Relaxed structures from a DFT study of interstitial H near the interface of SiO2 on the polar faces of 4H-SiC

They can include metastable forms and reference structures, such as a clean host or a free molecule. Learned potentials proposed many of the starting structures, and made any amorphous part.

A periodic cell (C182H17O126Si240, charge -1), relaxed in HSE06:
565
Lattice="10.6704 11.089 0 -11.524 11.089 0 -0.8096 0.6209 25.9901" pbc="T T T"
C 4.058 4.633 0.511
C 3.635 15.726 0.513
C -7.928 7.626 0.64
C 3.167 7.625 0.636
C 0.969 5.301 0.736
C -4.938 6.865 0.716
C 6.154 6.863 0.713
C -2.814 9.029 0.728
C 8.272 9.03 0.713
C -3.557 12.141 0.744
C 7.536 12.136 0.745
C -6.586 12.721 0.657
C 4.508 12.725 0.665
C 0.545 16.39 0.734
C 1.887 2.381 0.772
C -1.083 3.052 0.805
C -1.912 6.068 0.818
C 0.185 8.29 0.821
C -5.79 9.817 0.793
C 5.304 9.818 0.794
C -8.778 10.562 0.772
C 2.32 10.562 0.775
C -0.669 11.202 0.785
C 10.424 11.203 0.78
C 1.462 13.471 0.776
C -1.506 14.142 0.805
C -4.492 14.98 0.791
C 6.606 14.98 0.792
C -2.338 17.157 0.814
C -0.243 19.379 0.815
Si 2.752 5.851 1.179
Si -7.895 13.984 1.24
Si 3.202 13.99 1.246
Si 2.326 16.943 1.181
Si -6.221 8.087 1.342
Si 4.874 8.086 1.341
Si -4.06 10.328 1.278
Si 7.033 10.326 1.281
Si -5.79 16.218 1.301
Si 5.31 16.221 1.303
Si 0.608 3.579 1.397
Si -2.359 4.32 1.401
Si -0.225 6.585 1.449
Si -3.241 7.322 1.365
Si 1.896 8.819 1.356
Si -1.111 9.5 1.396
Si -7.061 11.043 1.371
Si 4.035 11.045 1.375
Si -10.064 11.75 1.392
Si 1.034 11.752 1.397
Si -4.927 13.265 1.363
Si 6.17 13.266 1.364
Si 0.182 14.671 1.399
Si -2.786 15.409 1.4
Si -0.652 17.674 1.445
Si -3.671 18.41 1.356
Si 1.469 19.909 1.353
Si -1.543 20.589 1.386
Si -1.888 12.456 1.511
Si 9.206 12.454 1.51
C 2.75 5.842 3.13
C 2.324 16.932 3.132
C -3.222 7.319 3.245
C -6.22 8.073 3.225
C 4.876 8.072 3.223
C 1.906 8.805 3.242
C -4.063 10.314 3.198
C 7.033 10.313 3.198
C -7.062 11.036 3.248
C -4.93 13.24 3.246
C 6.167 13.241 3.246
C -7.903 13.986 3.167
C 3.193 13.988 3.171
C -5.798 16.2 3.201
C 5.3 16.201 3.203
C -3.649 18.407 3.238
C 1.478 19.894 3.239
C 0.619 3.609 3.272
C -2.362 4.358 3.271
C -0.222 6.572 3.3
C -1.096 9.522 3.274
C 4.034 11.037 3.251
C -10.056 11.757 3.269
C 1.042 11.757 3.273
C -1.922 12.477 3.344
C 9.174 12.477 3.342
C 0.193 14.698 3.275
C -2.789 15.446 3.271
C -0.648 17.66 3.297
C -1.526 20.609 3.265
Si 2.342 4.125 3.826
Si 4.447 6.341 3.828
Si -4.507 8.573 3.841
Si 6.59 8.571 3.838
Si -6.216 14.476 3.848
Si 4.882 14.478 3.849
Si 1.914 15.216 3.829
Si 4.02 17.431 3.829
Si 0.21 1.895 3.927
Si -0.653 4.844 3.898
Si -3.661 5.595 3.861
Si 1.497 7.072 3.857
Si -1.516 7.804 3.897
Si -7.491 9.308 3.87
Si 3.606 9.307 3.872
Si 0.619 10.026 3.89
Si 8.724 10.75 3.903
Si -2.373 10.751 3.907
Si -5.353 11.518 3.867
Si 5.743 11.518 3.867
Si -8.339 12.267 3.861
Si 2.758 12.269 3.865
Si -0.217 12.985 3.93
Si -3.227 13.722 3.897
Si 7.87 13.723 3.896
Si -1.08 15.933 3.898
Si -4.088 16.683 3.858
Si 1.07 18.161 3.856
Si -1.944 18.892 3.891
Si 0.191 21.114 3.884
C 2.343 4.125 5.734
C -3.658 5.596 5.749
C 4.452 6.343 5.729
C -4.51 8.567 5.738
C 6.587 8.564 5.735
C -6.213 14.469 5.746
C 4.883 14.471 5.747
C 1.915 15.214 5.737
C -4.085 16.683 5.747
C 4.024 17.433 5.731
C 1.065 18.161 5.748
C 0.199 1.897 5.797
C -0.656 4.849 5.773
C 1.493 7.073 5.75
C -1.515 7.807 5.775
C -7.492 9.304 5.762
C 3.606 9.304 5.763
C 0.62 10.029 5.781
C -2.376 10.754 5.785
C 8.721 10.753 5.78
C -5.356 11.505 5.757
C 5.74 11.506 5.756
C -8.341 12.262 5.761
C 2.756 12.262 5.764
C -0.228 12.985 5.801
C -3.229 13.72 5.775
C 7.867 13.721 5.772
C -1.083 15.937 5.773
C -1.942 18.894 5.771
C 0.192 21.117 5.775
Si 0.639 3.628 6.38
Si -2.372 4.361 6.373
Si 2.762 5.843 6.384
Si -0.217 6.578 6.373
Si -3.236 7.328 6.365
Si -6.215 8.068 6.373
Si 4.883 8.066 6.372
Si 1.907 8.797 6.394
Si -1.088 9.531 6.404
Si -4.085 10.277 6.401
Si 7.012 10.276 6.395
Si -7.061 11.026 6.393
Si 4.035 11.026 6.394
Si -10.043 11.756 6.403
Si 1.054 11.757 6.409
Si -1.947 12.483 6.39
Si 9.149 12.483 6.384
Si -4.941 13.225 6.381
Si 6.156 13.227 6.378
Si -7.912 13.981 6.388
Si 3.184 13.982 6.39
Si 0.212 14.717 6.384
Si -2.799 15.449 6.375
Si -5.797 16.199 6.362
Si 5.3 16.201 6.363
Si 2.334 16.933 6.385
Si -0.644 17.666 6.371
Si -3.662 18.415 6.361
Si 1.479 19.886 6.39
Si -1.516 20.619 6.398
C -2.37 4.359 8.246
C -0.214 6.583 8.245
C -3.239 7.334 8.237
C -2.796 15.445 8.249
C -5.801 16.199 8.242
C 5.296 16.202 8.242
C -0.641 17.67 8.243
C -3.666 18.42 8.233
C 0.643 3.629 8.253
C 2.759 5.841 8.278
C -6.213 8.066 8.266
C 4.884 8.063 8.264
C -9.192 8.796 8.276
C 1.906 8.797 8.281
C -1.088 9.536 8.285
C -4.086 10.28 8.289
C 7.009 10.279 8.282
C -7.064 11.021 8.285
C 4.032 11.021 8.287
C -10.046 11.759 8.287
C 1.051 11.759 8.295
C -1.95 12.48 8.259
C 9.146 12.48 8.25
C -4.946 13.214 8.261
C 6.15 13.216 8.256
C -7.912 13.974 8.283
C 3.184 13.975 8.286
C 0.216 14.717 8.259
C 2.33 16.931 8.279
C -1.516 20.623 8.276
Si -1.06 3.106 8.842
Si -1.937 6.116 8.823
Si -4.536 14.946 8.836
Si 6.561 14.947 8.833
Si -2.364 17.203 8.822
Si 1.052 5.347 8.909
Si -4.936 6.833 8.89
Si -7.91 7.566 8.917
Si 3.187 7.564 8.918
Si 0.197 8.301 8.903
Si -2.804 9.047 8.906
Si -5.792 9.785 8.927
Si 5.305 9.782 8.922
Si -8.766 10.521 8.913
Si 2.33 10.522 8.919
Si -11.764 11.266 8.9
Si -0.666 11.267 8.911
Si -3.652 12.007 8.919
Si 7.443 12.006 8.91
Si -6.645 12.74 8.944
Si 4.453 12.74 8.941
Si -9.615 13.49 8.921
Si 1.481 13.49 8.927
Si -1.485 14.194 8.851
Si -7.493 15.695 8.92
Si 3.604 15.697 8.919
Si 0.624 16.435 8.912
Si -5.363 17.918 8.888
Si -0.23 19.389 8.897
Si -3.232 20.134 8.897
C -1.049 3.093 10.696
C -1.937 6.122 10.667
C -1.473 14.181 10.708
C -4.545 14.934 10.683
C 6.551 14.936 10.679
C -2.365 17.207 10.666
C 1.051 5.345 10.81
C -4.936 6.831 10.783
C -7.906 7.566 10.818
C 3.19 7.565 10.82
C 0.192 8.295 10.79
C -2.806 9.046 10.797
C -5.793 9.785 10.829
C 5.303 9.779 10.823
C -8.77 10.521 10.794
C 2.325 10.523 10.804
C -11.771 11.273 10.782
C -0.671 11.274 10.798
C -3.649 12.011 10.826
C 7.444 12.009 10.812
C -9.62 13.499 10.817
C 1.478 13.498 10.829
C -7.491 15.693 10.825
C 3.608 15.697 10.821
C 0.623 16.43 10.817
C -5.364 17.914 10.781
C -0.236 19.381 10.781
C -3.237 20.131 10.784
C -6.65 12.737 10.87
C 4.449 12.738 10.866
Si -2.369 4.354 11.084
Si -2.796 15.442 11.09
Si -1.518 1.423 11.439
Si 0.599 3.624 11.444
Si -5.329 5.092 11.386
Si -0.26 6.56 11.394
Si -3.219 7.298 11.387
Si -9.204 8.798 11.416
Si 1.895 8.797 11.42
Si -1.087 9.542 11.394
Si -4.083 10.28 11.445
Si 7.014 10.279 11.433
Si -10.054 11.762 11.392
Si 1.042 11.764 11.408
Si 6.176 13.252 11.447
Si -5.758 16.177 11.39
Si -0.688 17.649 11.392
Si -3.647 18.385 11.381
Si -1.518 20.63 11.378
Si 2.762 5.841 11.456
Si -6.202 8.061 11.47
Si 4.897 8.055 11.466
Si -7.084 10.998 11.493
Si 4.02 10.996 11.482
Si -1.941 12.514 11.456
Si -4.924 13.251 11.453
Si -7.933 13.984 11.508
Si 3.17 13.99 11.501
Si 0.174 14.71 11.459
Si 2.335 16.932 11.454
C -2.365 4.338 12.804
C -2.79 15.423 12.811
C -10.056 11.764 13.231
C -1.521 20.641 13.235
C -5.284 5.08 13.261
C -0.288 6.53 13.291
C -3.201 7.266 13.278
C 1.878 8.793 13.293
C -1.084 9.556 13.26
C -4.084 10.28 13.331
C 7.012 10.278 13.316
C 1.046 11.765 13.263
C -5.712 16.162 13.266
C -0.717 17.617 13.287
C -3.63 18.352 13.27
C 1.443 19.884 13.283
C -1.526 1.45 13.391
C 0.556 3.631 13.376
C 2.782 5.855 13.359
C 4.915 8.046 13.406
C -6.185 8.057 13.408
C -7.089 10.98 13.416
C 4.019 10.977 13.405
C -1.945 12.54 13.429
C -4.909 13.263 13.377
C 6.19 13.266 13.373
C 0.133 14.714 13.41
C 2.354 16.948 13.355
C -7.956 14.001 13.472
C 3.15 14.009 13.458
Si -0.907 4.786 13.832
Si -3.462 5.431 13.786
Si -1.505 7.81 13.838
Si -1.336 15.882 13.84
Si -3.892 16.522 13.786
Si -1.934 18.903 13.827
Si 0.213 1.876 13.95
Si -2.74 2.876 13.861
Si -6.545 6.299 13.921
Si 4.555 6.286 13.934
Si 1.418 7.067 13.894
Si -10.497 10.05 13.856
Si 0.615 10.042 13.88
Si -2.373 10.773 13.928
Si 8.726 10.775 13.909
Si -3.176 13.969 13.872
Si 0.988 18.164 13.891
Si 2.229 4.192 14.038
Si -4.439 8.524 13.96
Si 6.661 8.524 13.95
Si 3.557 9.21 14.037
Si -5.366 11.52 13.978
Si 5.743 11.52 13.967
Si -8.395 12.222 13.993
Si 2.732 12.234 13.959
Si -0.206 12.96 13.993
Si -6.187 14.493 13.959
Si 4.918 14.502 13.953
Si 1.816 15.289 14.044
Si -7.559 9.216 14.051
C -2.378 4.397 15.12
C -2.81 15.496 15.126
H 1.258 7.146 15.341
H 0.824 18.227 15.337
O -6.291 6.159 15.543
O -1.557 7.939 15.465
O -10.496 10.216 15.479
O 0.671 10.207 15.523
O 8.72 10.504 15.53
O -1.993 19.025 15.454
O 0.403 1.7 15.565
O 1.956 4.505 15.645
O 4.809 6.132 15.562
O -4.101 8.557 15.586
O 6.986 8.554 15.576
O -2.358 10.508 15.555
O -5.46 11.56 15.592
O 5.645 11.55 15.584
O -8.642 12.076 15.611
O 2.523 12.112 15.588
O -6.016 14.694 15.586
O 5.074 14.712 15.582
O -7.798 8.94 15.655
O 3.341 8.933 15.655
O -0.001 12.738 15.652
O 1.565 15.582 15.657
Si -2.606 8.998 16.121
Si -3.039 20.089 16.105
H -2.386 4.424 16.205
Si -10.124 11.643 16.21
Si 1.102 11.624 16.215
H -2.828 15.536 16.212
Si -6.357 15.958 16.534
Si 4.756 15.999 16.511
Si 2.377 5.135 17.086
O 2.462 6.751 17.086
Si 3.107 8.24 17.12
Si -8.09 8.302 17.149
H -1.085 12.863 17.13
Si 1.973 16.252 17.09
O 2.02 17.856 17.075
Si -5.261 11.854 17.159
Si 5.79 11.854 17.153
O -3.986 12.84 17.292
O 7.001 12.89 17.361
O -7.682 15.626 17.388
O 3.449 15.671 17.397
O -4.818 5.255 17.638
O -2.32 8.935 17.683
O 4.443 12.553 17.743
O -5.291 16.259 17.702
O -2.784 20.028 17.665
O -1.189 1.428 17.833
O 4.567 8.183 17.802
O -6.627 8.263 17.833
O -10.245 11.503 17.783
O 1.223 11.476 17.814
O -6.528 12.628 17.792
O -4.999 10.411 17.853
O 6.059 10.42 17.867
O -1.45 12.668 18.001
O -9.145 9.096 18.054
O 2.114 9.094 18.072
H -0.322 1.157 18.168
O 1.477 4.615 18.324
O 1.08 15.701 18.321
Si 8.19 13.209 18.41
Si -2.885 13.259 18.392
O -2.315 3.743 18.535
O -2.802 14.882 18.509
Si -5.522 9.093 18.648
H -8.21 11.245 18.604
O -2.144 6.463 18.693
Si 5.591 9.086 18.658
O -2.614 17.581 18.752
Si -2.717 7.968 18.911
Si 1.479 10.307 18.936
O -4.326 8.041 18.967
Si -9.413 10.456 18.99
Si -3.101 19.118 18.952
Si 4.108 13.315 19.137
O -4.711 19.227 19.113
Si -5.217 5.038 19.233
Si -7.036 13.222 19.213
O -8.589 13.687 19.243
O 2.548 13.706 19.265
Si -5.694 16.038 19.302
O 5.032 14.583 19.415
Si -2.389 5.057 19.477
Si -2.858 16.164 19.503
Si 1.856 3.712 19.631
O 0.065 9.985 19.637
O -6.134 14.514 19.562
Si 1.456 14.824 19.642
H -6.252 5.954 19.701
H -6.716 16.987 19.736
O -0.247 21.344 19.744
O -3.348 12.576 19.787
O 7.706 12.567 19.821
O -6.098 9.579 20.048
O 4.836 9.572 19.987
O -3.869 5.208 20.111
O 0.489 3.019 20.168
O -2.072 8.58 20.248
O 2.489 10.666 20.172
O 0.101 14.126 20.183
O -4.334 16.26 20.154
O -2.344 19.752 20.204
O 4.507 12.267 20.29
O -6.758 12.161 20.382
O -8.612 10.211 20.554
O -1.318 4.878 20.668
Si 4.041 10.779 20.673
O -1.766 15.941 20.668
Si -1.019 9.67 20.793
Si -7.081 10.619 20.797
Si -1.329 20.868 20.804
O 2.415 4.646 20.865
O 2.014 15.76 20.872
Si -0.53 3.609 21.295
O -1.848 10.968 21.285
O 9.245 10.995 21.342
Si -2.836 12.256 21.279
Si 8.242 12.258 21.304
Si -0.938 14.699 21.294
O -1.949 13.536 21.744
O -1.572 2.48 21.752
O 1.057 6.692 21.767
O 0.632 17.797 21.766
O -0.251 9.001 22.056
O -0.66 20.131 22.096
Si 1.653 5.236 22.17
O 4.51 10.693 22.223
O -4.139 12.039 22.231
O 6.921 12.033 22.239
Si 1.233 16.35 22.171
O -6.471 10.589 22.31
O 0.413 4.211 22.49
O -0.005 15.318 22.487
Si 0.195 7.633 22.759
Si -0.223 18.749 22.756
Si -5.428 11.526 23.097
Si 5.619 11.528 23.075
O -1.122 6.791 23.227
O -1.538 17.89 23.225
O 2.537 5.488 23.506
O 2.12 16.587 23.507
O -6.291 12.66 23.836
O 4.797 12.654 23.861
O 1.147 7.929 24.043
O -2.269 4.466 24.135
O -2.681 15.555 24.13
O 0.722 19.005 24.058
O -7.397 14.789 24.246
O -1.337 2.037 24.345
O -6.012 6.002 24.331
O -7.164 8.184 24.295
O 3.933 8.188 24.287
O -4.428 8.275 24.305
O 6.153 10.642 24.305
O -1.77 13.117 24.348
O 3.705 14.795 24.251
O -6.451 17.086 24.326
O -4.846 19.333 24.307
O -8.713 10.119 24.361
O 2.385 10.123 24.357
O -2.351 10.354 24.373
O -4.871 10.719 24.375
O -11.097 11.255 24.358
O 0.009 11.262 24.354
O -8.891 12.675 24.387
O 2.203 12.681 24.392
O -2.818 21.475 24.365
Si -1.507 5.881 24.495
Si -1.919 16.973 24.487
Si -7.845 16.261 24.612
Si 3.26 16.271 24.614
Si -5.778 7.526 24.839
Si 5.316 7.517 24.836
Si -8.66 8.565 24.777
Si 2.438 8.567 24.776
Si 7.312 9.676 24.849
Si -7.433 13.288 24.756
Si 3.656 13.299 24.771
Si -3.761 9.68 24.869
Si -9.595 11.326 24.918
Si 1.505 11.33 24.925
Si -1.457 11.628 24.913
Si 9.632 11.633 24.907
Si -2.3 3.124 25.072
Si -2.723 14.217 25.071
O -0.101 5.671 25.316
O -0.519 16.75 25.316
O -2.544 6.771 25.376
O 7.022 13.234 25.361
O -4.081 13.254 25.364
O -2.958 17.855 25.374
H 0.995 3.009 25.669
H -0.647 8.868 25.717
H -6.632 10.447 25.691
H 4.464 10.451 25.692
H 0.569 14.1 25.673
H -5.272 15.585 25.687
H 5.826 15.588 25.688
H -1.071 19.954 25.711
